Relaxed structures from a DFT study of these cases:
- W on Ga's site with added H near the interface of amorphous Al2O3 on amorphous InGaZnO4
- W on Ga's site near the interface of amorphous Al2O3 on amorphous InGaZnO4

They can include metastable forms and reference structures, such as a clean host or a free molecule. Learned potentials proposed many of the starting structures, and made any amorphous part.

A periodic cell (Al52Ga19In20O158WZn20, charge +3), relaxed in r2SCAN:
270
Lattice="11 0 0 0 11 0 0 0 25.6374" pbc="T T T"
O 7.582 9.479 0.234
Ga 8.3 3.74 0.317
O 0.273 9.915 0.252
In 2.582 3.938 0.492
Zn 6.952 0.255 0.642
Zn 3.55 0.522 0.637
O 5.729 7.175 0.672
In 3.59 7.493 1.035
Ga 5.704 5.289 1.086
O 9.002 5.291 1.137
O 1.399 7.712 1.14
In 9.414 9.07 1.059
O 5.872 3.211 1.194
In 10.967 6.133 1.156
O 3.849 5.372 1.333
O 3.12 2.183 1.622
O 9.068 2.622 1.613
Zn 10.966 2.885 1.617
O 3.363 9.793 1.556
O 0.438 0.972 1.753
Zn 1.488 9.641 1.819
O 0.947 4.432 2.174
O 5.857 0.248 2.351
O 8.819 10.576 2.488
Ga 5.798 2.078 2.572
O 9.651 7.532 2.563
O 6.421 5.505 2.892
Zn 8.508 5.771 2.986
O 4.343 7.675 3.046
Ga 10.389 0.296 3.08
Ga 2.846 1.974 3.397
In 4.336 9.852 3.414
Zn 8.816 2.824 3.492
O 0.422 9.72 3.488
O 1.043 6.669 3.702
O 7.137 2.038 3.872
O 4.593 2.64 3.907
Ga 1.361 4.828 3.942
Zn 5.01 4.638 3.977
Ga 10.777 7.982 3.962
O 2.976 0.322 4.132
Zn 2.877 7.079 4.111
In 7.402 10.856 4.12
In 6.09 7.273 4.222
O 9.398 4.446 4.302
O 1.679 2.955 4.393
O 10.12 1.433 4.512
O 6.054 9.321 4.457
O 3.225 5.157 4.556
O 7.973 6.801 4.999
O 2.939 8.784 5.037
Zn 1.646 10.194 4.966
Ga 5.707 2.305 5.483
O 8.802 10.019 5.497
Zn 0.032 2.979 5.597
O 6.163 4.12 5.586
O 10.75 8.114 5.795
O 6.536 0.764 5.946
O 0.858 4.847 5.862
In 8.314 4.902 5.986
O 5.118 6.742 6.079
In 2.773 3.887 6.265
In 9.789 0.522 6.491
In 8.731 8.165 6.536
O 4.1 2.162 6.62
Zn 0.319 6.461 6.664
O 0.922 10.709 6.718
In 3.839 8.139 6.757
O 9.683 2.612 7.043
Zn 2.577 0.871 7.161
O 1.445 2.5 7.182
Zn 5.703 5.277 7.255
O 9.469 6.24 7.388
O 4.263 9.981 7.522
O 1.848 7.588 7.597
O 7.108 8.685 7.745
In 6.401 10.689 7.665
O 7.456 4.427 7.847
Ga 0.852 9.213 7.811
O 3.97 4.397 7.965
O 8.445 0.372 8.142
Ga 4.387 2.505 8.532
In 8.047 2.517 8.529
O 10.167 8.988 8.562
O 6.067 1.773 8.678
In 0.207 2.981 8.788
Zn 8.682 5.442 9.027
O 3.329 0.946 9.086
O 5.711 6.089 9.146
O 0.011 1.004 9.445
O 1.977 9.578 9.361
Ga 3.946 10.076 9.376
Zn 1.994 7.513 9.577
In 6.445 8.005 9.558
O 9.442 3.741 9.701
Ga 4.264 5.127 9.709
O 5.851 10.258 9.791
O 4.277 8.237 9.926
O 1.627 3.872 10.012
In 9.366 10.943 9.984
Zn 1.653 0.363 10.133
Ga 9.967 7.942 10.096
O 8.321 7.032 10.226
O 4.395 3.357 10.297
O 0.346 6.817 10.388
Zn 6.143 1.097 10.582
O 8.056 1.484 10.583
O 3.033 6.231 10.617
Ga 2.809 2.978 11.214
O 9.754 9.384 11.271
In 1.021 5.204 11.605
O 2.114 1.362 11.676
W 4.19 7.487 11.742
In 9.114 2.784 11.798
O 3.369 9.518 11.924
O 5.183 6.051 12.099
Zn 8.146 6.404 12.143
O 5.206 1.255 12.235
O 5.763 8.49 12.207
O 10.909 3.543 12.339
O 8.156 4.6 12.405
O 2.719 4.211 12.558
Zn 4.905 10.427 12.693
O 10.076 0.915 12.757
Ga 0.873 1.31 13.031
O 3.059 7.349 13.126
Ga 9.821 9.223 13.131
O 8.346 7.958 13.23
Ga 2.158 9.249 13.302
O 0.493 8.365 13.386
Zn 4.236 4.756 13.489
O 0.33 5.675 13.57
Ga 5.949 2.074 13.673
O 7.803 2.231 13.686
Ga 6.721 8.497 13.905
O 5.878 3.89 13.956
O 1.535 10.847 13.962
Al 0.017 4.017 14.138
Al 7.737 4.126 14.061
O 6.27 10.264 14.14
O 0.92 2.502 14.369
Al 0.545 7.037 14.601
O 9.504 10.016 14.725
In 9.314 1.129 14.843
O 9.376 3.789 14.886
O 7.474 5.692 14.981
O 3.14 9.21 14.968
O 4.126 5.793 15.256
O 5.699 7.672 15.268
O 5.317 1.52 15.361
Al 3.649 7.566 15.465
O 1.972 6.814 15.567
Al 6.179 0.013 15.747
O 10.202 7.293 15.684
Al 2.032 10.477 15.684
O 3.082 3.483 15.775
Al 5.834 5.767 15.796
O 0.665 4.333 15.986
Al 2.406 5.108 16.047
Al 1.411 2.565 16.087
Al 8.624 6.556 16.091
Al 9.858 9.032 16.21
O 7.815 0.404 16.254
O 2.305 1.069 16.302
O 8.154 8.316 16.332
O 0.553 9.677 16.343
Al 4.587 2.826 16.407
O 10.531 1.924 16.518
Al 9.754 3.594 16.713
O 5.746 4.175 16.714
O 5.508 9.788 16.813
Al 6.522 8.278 16.975
O 8.898 5.18 17.189
O 8.042 2.859 17.29
O 3.903 7.707 17.313
O 6.653 6.44 17.356
Al 7.245 4.382 17.643
O 2.759 10.196 17.619
Al 7.884 1.204 17.828
O 2.479 5.284 17.81
O 4.313 2.022 17.931
Al 4.203 9.348 17.907
O 1.548 2.651 18.034
Al 2.654 1.126 18.142
Al 1.018 9.635 18.057
Al 2.707 6.908 18.4
O 10.147 9.145 18.418
O 10.319 3.563 18.5
O 6.463 0.555 18.65
Al 10.888 1.829 18.63
O 1.366 8.008 18.576
Al 1.149 4.354 18.663
O 6.724 8.534 18.737
O 0.899 0.249 18.796
O 9.327 0.851 18.766
O 0.112 5.798 18.868
Al 9.451 5.097 19.221
Al 7.196 6.819 19.18
O 7.456 4.809 19.342
O 8.939 6.894 19.31
Al 10.689 7.481 19.262
Al 5.122 1.562 19.483
Al 9.467 10.319 19.628
O 4.54 9.372 19.662
Al 6.372 10.003 19.831
O 3.354 0.92 19.861
O 3.456 6.756 19.972
O 1.877 4.28 20.347
O 0.46 1.946 20.42
O 5.941 6.425 20.377
O 6.005 2.84 20.456
O 7.998 10.198 20.511
Al 0.973 0.226 20.701
Al 6.148 4.656 20.82
Al 4.842 7.792 20.781
O 2.078 9.795 20.84
O 5.566 0.392 20.889
O 9.768 4.755 20.938
O 0.109 7.515 20.986
O 10.463 10.354 21.037
Al 3.758 10.52 20.959
Al 2.947 5.497 21.098
Al 1.292 3.022 21.478
O 6.197 8.821 21.47
O 4.378 4.593 21.654
Al 6.611 1.691 21.829
Al 0.05 5.82 21.817
Al 1.664 8.207 21.778
O 3.604 8.263 22.023
Al 7.601 9.639 22.148
O 1.81 6.31 22.171
O 8.281 2.364 22.25
O 7.195 4.875 22.316
Al 8.886 4.221 22.398
O 0.984 0.503 22.509
O 2.688 2.479 22.499
O 0.414 3.988 22.633
O 3.864 10.958 22.762
Al 4.145 3.381 22.928
Al 10.607 10.257 22.852
O 6.994 0.123 23.012
O 9.07 9.093 22.986
O 5.618 2.419 23.132
O 9.786 5.959 23.094
Al 2.454 0.872 23.299
O 0.768 8.887 23.274
O 5.031 6.455 23.62
Al 4.147 7.923 23.643
Al 6.585 5.769 23.729
Al 5.352 10.84 23.739
Al 9.279 7.479 23.768
Al 8.716 1.735 23.868
O 10.004 0.537 24.183
O 9.317 3.556 24.222
O 7.586 7.177 24.203
Al 0.105 3.939 24.333
O 5.359 9.136 24.265
O 4.069 3.481 24.696
O 2.82 8.049 24.761
O 2.135 0.527 24.954
Al 5.722 2.651 25.025
Al 1.041 8.404 25.009
O 6.701 4.611 25.117
O 5.208 0.818 25.231
O 7.51 1.958 25.178
O 1.011 5.147 25.216
O 10.274 7.662 25.235
Al 6.561 8.227 25.21
O 0.585 2.576 25.346
Al 0.437 0.742 25.499

A periodic cell (Al52Ga19In20O158WZn20, charge +3), relaxed in r2SCAN:
270
Lattice="11 0 0 0 11 0 0 0 25.6374" pbc="T T T"
O 7.554 9.482 0.231
O 0.256 9.914 0.235
Ga 8.302 3.726 0.311
In 2.573 3.931 0.525
Zn 6.928 0.252 0.689
Zn 3.539 0.539 0.677
O 5.693 7.189 0.668
In 9.394 9.082 1.027
Ga 5.699 5.299 1.051
O 8.98 5.288 1.119
In 10.945 6.131 1.129
In 3.566 7.494 1.083
O 1.385 7.717 1.142
O 5.84 3.225 1.183
O 3.848 5.361 1.38
O 9.082 2.625 1.615
Zn 10.98 2.893 1.642
O 3.121 2.171 1.723
O 3.29 9.902 1.721
O 0.421 0.966 1.753
Zn 1.427 9.641 1.823
O 0.942 4.468 2.171
O 5.795 0.286 2.384
O 9.633 7.533 2.506
O 8.767 10.598 2.457
Ga 5.713 2.115 2.569
O 6.4 5.552 2.848
Zn 8.478 5.778 2.966
Ga 10.334 0.318 3.063
O 4.294 7.726 3.07
Ga 2.811 2.005 3.506
Zn 8.806 2.876 3.487
O 0.36 9.733 3.483
In 4.23 9.901 3.578
O 1.042 6.7 3.723
O 7.101 2.117 3.83
Zn 4.933 4.719 3.871
Ga 10.72 7.965 3.927
O 4.563 2.703 3.954
Ga 1.324 4.865 3.965
In 7.348 10.934 4.09
Zn 2.875 7.103 4.204
In 6.099 7.353 4.155
O 9.403 4.495 4.289
O 1.582 3.013 4.365
O 2.93 0.461 4.529
O 10.065 1.456 4.494
O 6.018 9.398 4.48
O 3.198 5.184 4.606
O 7.975 6.851 4.934
Zn 1.492 10.11 5.031
O 2.899 8.814 5.098
Ga 5.785 2.463 5.447
O 6.257 4.256 5.46
O 8.679 10.082 5.508
Zn 0.066 2.984 5.616
O 10.649 8.148 5.736
O 6.538 0.905 5.942
O 0.818 4.912 5.922
In 8.335 4.97 5.989
O 5.158 6.916 5.998
In 9.745 0.562 6.461
In 2.737 4.132 6.457
In 8.659 8.206 6.487
Zn 2.838 0.911 6.708
O 4.249 2.571 6.75
Zn 0.299 6.567 6.704
O 0.776 10.757 6.718
In 3.822 8.204 6.868
O 9.673 2.709 7.024
Zn 5.637 5.337 7
O 1.562 2.498 7.156
O 4.176 10.358 7.237
O 9.415 6.284 7.368
O 1.693 7.698 7.613
In 6.418 10.717 7.584
O 7.063 8.705 7.749
O 7.277 4.564 7.894
O 3.874 5.263 7.865
Ga 0.789 9.323 7.88
O 8.439 0.433 8.119
In 8.032 2.579 8.54
Ga 4.448 2.355 8.601
O 10.101 9.082 8.631
O 6.13 1.703 8.74
In 0.213 3.036 8.724
Zn 8.657 5.496 9.015
O 4.155 8.223 8.956
Ga 3.884 10.124 9.124
O 3.36 0.977 9.154
O 1.94 9.703 9.371
O 10.975 1.119 9.483
Zn 2.15 7.677 9.617
In 6.314 8.102 9.57
O 9.413 3.789 9.651
Ga 4.145 5.307 9.66
O 5.739 10.198 9.767
O 1.611 4.002 9.943
In 9.404 10.918 9.941
Zn 1.651 0.49 10.068
O 4.303 3.495 10.065
Ga 9.971 7.946 10.119
O 8.311 7.06 10.194
O 5.532 6.344 10.349
O 0.427 6.912 10.381
Zn 6.231 0.956 10.612
O 8.101 1.45 10.59
O 3.067 6.385 10.83
Ga 2.774 3.045 11.113
O 9.752 9.382 11.308
O 2.147 1.427 11.642
In 1.031 5.298 11.617
In 9.144 2.766 11.799
O 3.494 9.185 11.867
Zn 8.024 6.318 12.039
W 4.431 7.128 12.051
O 5.25 1.099 12.23
O 5.895 8.325 12.166
O 10.894 3.643 12.294
O 8.06 4.516 12.402
O 2.783 4.24 12.472
Zn 4.958 10.243 12.594
O 10.136 0.974 12.77
O 5.31 5.904 12.893
Ga 0.944 1.269 13.019
Ga 9.862 9.074 13.133
O 8.404 7.801 13.24
Ga 2.264 9.134 13.266
O 3.238 7.248 13.425
O 0.568 8.292 13.412
O 0.452 5.648 13.634
Ga 5.983 1.901 13.685
O 7.824 2.145 13.696
Zn 4.039 4.371 13.849
O 1.626 10.778 13.868
Ga 6.836 8.393 13.995
O 5.835 3.683 14.066
Al 0.03 3.997 14.109
Al 7.695 4.038 14.074
O 6.3 10.146 14.122
O 0.99 2.513 14.315
Al 0.584 7.007 14.676
O 9.512 9.938 14.683
In 9.334 1.055 14.815
O 9.394 3.77 14.86
O 7.449 5.591 15.013
O 3.157 9.179 14.992
O 5.699 7.591 15.286
O 5.321 1.384 15.379
O 4.098 5.707 15.416
Al 3.643 7.495 15.422
Al 2.036 10.434 15.631
O 3.127 3.432 15.713
O 1.96 6.782 15.701
O 10.195 7.251 15.706
Al 6.208 10.9 15.738
Al 5.822 5.705 15.837
O 0.687 4.271 16.017
Al 1.395 2.509 16.062
Al 2.415 5.064 16.118
Al 8.619 6.486 16.077
O 7.844 0.313 16.247
Al 9.841 8.994 16.211
O 2.295 1.021 16.268
O 8.111 8.26 16.258
O 0.549 9.652 16.309
Al 4.633 2.741 16.394
O 10.547 1.876 16.463
Al 9.773 3.548 16.689
O 5.756 4.101 16.759
O 5.521 9.723 16.826
Al 6.499 8.2 16.987
O 8.914 5.127 17.194
O 8.063 2.801 17.261
O 3.922 7.665 17.322
O 6.667 6.379 17.379
O 2.76 10.168 17.62
Al 7.266 4.319 17.651
Al 7.894 1.149 17.806
O 4.306 1.961 17.918
O 2.506 5.209 17.869
Al 4.195 9.304 17.899
O 1.555 2.593 18.02
Al 1.022 9.596 18.023
Al 2.656 1.069 18.124
Al 2.712 6.868 18.388
O 10.131 9.102 18.375
O 10.327 3.506 18.492
O 6.472 0.523 18.643
Al 10.897 1.781 18.638
O 1.362 7.972 18.559
O 9.337 0.807 18.749
Al 1.153 4.293 18.676
O 6.755 8.489 18.738
O 0.893 0.198 18.79
O 0.122 5.746 18.864
Al 9.461 5.048 19.214
Al 7.208 6.772 19.186
Al 10.698 7.433 19.244
O 8.952 6.848 19.304
O 7.472 4.755 19.35
Al 5.12 1.521 19.474
Al 9.473 10.275 19.613
O 4.552 9.336 19.657
Al 6.381 9.963 19.819
O 3.35 0.881 19.858
O 3.444 6.734 19.979
O 0.469 1.903 20.419
O 1.872 4.236 20.363
O 5.94 6.385 20.37
O 5.989 2.807 20.456
O 8.004 10.171 20.507
Al 0.987 0.182 20.693
Al 6.144 4.621 20.818
Al 4.842 7.758 20.78
O 2.09 9.758 20.84
O 5.569 0.357 20.884
O 9.774 4.718 20.934
O 0.116 7.481 20.971
O 10.473 10.312 21.024
Al 3.768 10.488 20.958
Al 2.942 5.465 21.097
Al 1.285 2.982 21.49
O 6.205 8.786 21.468
O 4.373 4.569 21.665
Al 6.598 1.667 21.83
Al 0.049 5.791 21.811
Al 1.669 8.173 21.769
O 3.607 8.232 22.032
Al 7.596 9.624 22.145
O 1.807 6.278 22.175
O 8.267 2.347 22.255
O 7.194 4.855 22.312
Al 8.885 4.196 22.396
O 0.989 0.468 22.508
O 2.681 2.45 22.514
O 0.405 3.955 22.637
Al 10.609 10.233 22.843
O 3.866 10.937 22.764
Al 4.129 3.362 22.942
O 6.99 0.11 23.015
O 9.069 9.081 22.985
O 5.602 2.395 23.141
O 9.779 5.94 23.084
Al 2.455 0.841 23.306
O 0.772 8.859 23.268
O 5.028 6.442 23.635
Al 6.585 5.759 23.717
Al 4.144 7.912 23.657
Al 9.276 7.462 23.758
Al 5.349 10.836 23.751
Al 8.701 1.716 23.872
O 10.005 0.533 24.178
O 9.318 3.536 24.225
O 7.582 7.168 24.205
Al 0.107 3.925 24.338
O 5.356 9.13 24.258
O 4.05 3.466 24.714
O 2.834 8.075 24.798
O 2.139 0.52 24.97
Al 5.712 2.641 25.029
Al 1.04 8.399 25.006
O 6.695 4.604 25.106
O 7.5 1.952 25.189
O 1.013 5.144 25.208
O 10.271 7.657 25.222
Al 6.548 8.22 25.203
O 5.194 0.807 25.25
O 0.602 2.576 25.364
Al 0.432 0.744 25.498

A periodic cell (Al52Ga19In20O158WZn20, net moment 1 μB), relaxed in r2SCAN:
270
Lattice="11 0 0 0 11 0 0 0 25.6374" pbc="T T T"
O 7.596 9.49 0.197
O 0.299 9.925 0.22
Ga 8.296 3.766 0.321
In 2.571 3.939 0.498
O 5.72 7.17 0.628
Zn 7.001 0.271 0.68
Zn 3.578 0.54 0.677
In 3.585 7.505 1.04
In 9.43 9.086 1.045
Ga 5.695 5.286 1.081
O 8.989 5.327 1.107
O 1.403 7.727 1.116
O 5.866 3.219 1.169
In 10.975 6.144 1.195
O 3.842 5.384 1.285
O 3.371 9.793 1.54
O 3.107 2.199 1.629
O 9.073 2.649 1.591
Zn 10.971 2.885 1.636
O 0.425 0.971 1.732
Zn 1.495 9.651 1.825
O 0.96 4.433 2.163
O 5.843 0.281 2.316
O 8.81 10.619 2.414
O 9.664 7.548 2.527
Ga 5.814 2.107 2.573
O 6.406 5.5 2.858
Zn 8.489 5.795 2.984
O 4.317 7.668 3.033
Ga 10.385 0.29 3.077
Ga 2.848 1.996 3.419
In 4.31 9.848 3.432
Zn 8.857 2.84 3.502
O 0.42 9.72 3.473
O 1.048 6.671 3.647
O 7.167 2.062 3.837
O 4.597 2.653 3.892
Zn 5.006 4.66 3.999
Ga 1.341 4.83 3.962
Ga 10.773 7.972 3.957
O 2.935 0.32 4.101
In 7.399 10.883 4.096
O 9.428 4.493 4.25
Zn 2.881 7.074 4.169
In 6.073 7.275 4.225
O 1.653 2.967 4.378
O 6.073 9.324 4.371
O 10.124 1.454 4.474
O 3.21 5.153 4.554
O 7.979 6.803 4.942
O 2.956 8.795 5.044
Zn 1.631 10.181 5.004
O 8.825 10.033 5.413
Ga 5.685 2.341 5.498
Zn 0.095 2.954 5.641
O 6.172 4.144 5.563
O 10.737 8.107 5.77
O 6.462 0.755 5.874
O 0.864 4.882 5.881
In 8.35 4.913 5.968
O 5.071 6.748 6.043
In 2.784 3.983 6.361
In 9.804 0.515 6.465
In 8.707 8.189 6.496
O 4.098 2.232 6.613
Zn 0.324 6.498 6.73
O 0.912 10.722 6.743
In 3.834 8.167 6.816
O 9.705 2.62 7.019
Zn 2.638 0.868 7.161
O 1.474 2.51 7.188
Zn 5.699 5.303 7.247
O 9.451 6.273 7.372
O 4.176 10.096 7.486
O 1.828 7.624 7.641
O 7.041 8.743 7.646
In 6.36 10.756 7.646
O 7.466 4.418 7.814
Ga 0.851 9.255 7.894
O 8.428 0.389 8.093
O 4.011 4.43 8.066
In 8.074 2.525 8.508
Ga 4.394 2.575 8.549
O 6.073 1.817 8.625
O 10.145 9.005 8.609
In 0.226 2.975 8.799
Zn 8.645 5.464 9.001
O 3.318 1.034 9.124
O 5.793 6.154 9.063
O 1.979 9.638 9.409
Ga 3.928 10.134 9.366
O 10.957 1.037 9.548
In 6.455 8.093 9.516
Zn 2.09 7.535 9.631
O 9.454 3.768 9.684
O 5.812 10.352 9.779
Ga 4.504 5.168 9.907
O 4.274 8.3 9.908
In 9.317 10.88 9.943
O 1.682 3.797 10.031
Ga 9.963 7.884 10.118
Zn 1.633 0.417 10.161
O 8.291 7.024 10.206
O 4.518 3.338 10.361
O 0.404 6.826 10.407
Zn 6.128 1.187 10.563
O 8.058 1.49 10.574
O 3.096 6.208 10.663
Ga 2.897 2.949 11.221
O 9.772 9.343 11.295
In 1.112 5.194 11.569
O 2.161 1.352 11.736
In 9.146 2.827 11.732
O 5.387 6.007 11.801
W 4.195 7.541 11.772
Zn 7.566 6.299 11.96
O 3.316 9.518 11.993
O 5.802 8.578 12.174
O 5.217 1.275 12.262
O 10.942 3.576 12.32
O 8.142 4.568 12.41
O 2.8 4.192 12.563
Zn 4.958 10.425 12.609
O 10.065 1.053 12.796
Ga 0.871 1.371 13.035
Ga 9.757 8.979 13.091
O 8.272 7.779 13.218
Zn 4.35 4.863 13.344
Ga 2.116 9.336 13.34
O 3.401 7.329 13.374
O 0.537 8.317 13.41
O 0.508 5.637 13.593
Ga 5.935 2.09 13.706
O 7.78 2.229 13.803
Ga 6.708 8.491 13.866
O 5.877 3.912 13.979
O 1.416 10.879 14.029
Al 0.044 4.022 14.1
Al 7.764 4.106 14.066
O 6.287 10.256 14.157
O 0.992 2.56 14.378
Al 0.605 6.998 14.613
O 9.46 9.94 14.605
In 9.31 1.079 14.81
O 9.424 3.853 14.877
O 7.457 5.632 15.036
O 3.052 9.229 15.024
O 4.126 5.739 15.298
O 5.705 7.654 15.265
O 5.332 1.509 15.406
Al 3.654 7.545 15.35
O 1.985 6.801 15.634
O 10.199 7.264 15.617
Al 1.95 10.475 15.727
Al 6.202 10.998 15.749
O 3.077 3.446 15.849
Al 5.818 5.719 15.821
Al 1.413 2.562 16.108
O 0.667 4.321 16.085
Al 2.449 5.09 16.064
Al 8.638 6.516 16.061
Al 9.821 9.002 16.072
O 7.856 0.337 16.272
O 2.276 1.051 16.344
Al 4.586 2.798 16.443
O 8.172 8.271 16.362
O 0.45 9.695 16.401
O 10.534 1.909 16.497
Al 9.805 3.604 16.688
O 5.741 4.138 16.769
O 5.512 9.784 16.82
Al 6.504 8.248 16.959
O 8.914 5.178 17.206
O 8.064 2.842 17.262
O 3.924 7.701 17.284
O 6.634 6.416 17.379
Al 7.269 4.358 17.636
O 2.712 10.17 17.653
Al 7.909 1.192 17.818
O 2.507 5.268 17.836
Al 4.179 9.338 17.874
O 4.296 1.98 17.96
O 1.541 2.631 18.076
Al 0.965 9.611 18.112
Al 2.631 1.099 18.173
Al 2.728 6.91 18.365
O 10.313 3.549 18.508
O 6.481 0.557 18.649
Al 1.149 4.354 18.641
O 1.366 7.976 18.573
O 10.18 9.128 18.59
Al 10.888 1.83 18.659
O 6.74 8.524 18.728
O 0.885 0.247 18.833
O 9.331 0.854 18.793
O 0.106 5.786 18.885
Al 9.452 5.075 19.232
Al 7.199 6.808 19.164
O 7.467 4.768 19.343
O 8.934 6.863 19.349
Al 10.683 7.467 19.297
Al 5.12 1.533 19.493
O 4.542 9.362 19.639
Al 9.473 10.337 19.684
Al 6.377 9.99 19.812
O 3.336 0.894 19.895
O 3.467 6.762 19.957
O 1.875 4.285 20.342
O 5.946 6.404 20.358
O 0.454 1.951 20.456
O 6.005 2.815 20.458
O 7.987 10.206 20.526
Al 0.978 0.234 20.734
Al 6.156 4.637 20.8
Al 4.852 7.78 20.76
O 2.053 9.776 20.838
O 5.564 0.366 20.883
O 9.783 4.724 20.951
O 0.109 7.494 21.016
Al 3.749 10.475 20.97
Al 2.958 5.497 21.073
O 10.447 10.408 21.1
Al 1.309 3.034 21.482
O 6.208 8.796 21.454
O 4.382 4.579 21.623
Al 6.611 1.667 21.832
Al 0.069 5.8 21.832
Al 1.661 8.201 21.784
O 3.62 8.297 22.002
O 8.278 2.353 22.249
O 1.842 6.314 22.165
Al 7.594 9.629 22.153
O 7.194 4.871 22.301
Al 8.876 4.216 22.399
O 1.016 0.496 22.539
O 2.706 2.479 22.488
O 0.464 4.016 22.646
O 3.872 10.952 22.766
Al 4.155 3.388 22.921
Al 10.615 10.267 22.889
O 6.979 0.111 23.005
O 9.068 9.092 22.991
O 5.622 2.421 23.122
O 9.785 5.956 23.09
Al 2.483 0.887 23.316
O 0.773 8.883 23.273
O 5.027 6.448 23.545
Al 4.153 7.92 23.625
Al 6.58 5.771 23.712
Al 9.282 7.477 23.768
Al 5.353 10.835 23.754
Al 8.731 1.754 23.875
O 10.011 0.549 24.184
O 9.325 3.563 24.197
O 7.581 7.179 24.18
O 5.368 9.125 24.247
Al 0.108 3.961 24.341
O 4.065 3.483 24.683
O 2.828 8.041 24.737
O 2.166 0.561 24.971
Al 5.723 2.649 25.02
Al 1.049 8.399 25.009
O 6.699 4.612 25.088
O 5.211 0.825 25.222
O 7.516 1.963 25.166
O 1.003 5.173 25.218
O 10.278 7.67 25.222
Al 6.572 8.233 25.205
O 0.589 2.591 25.335
Al 0.462 0.756 25.508
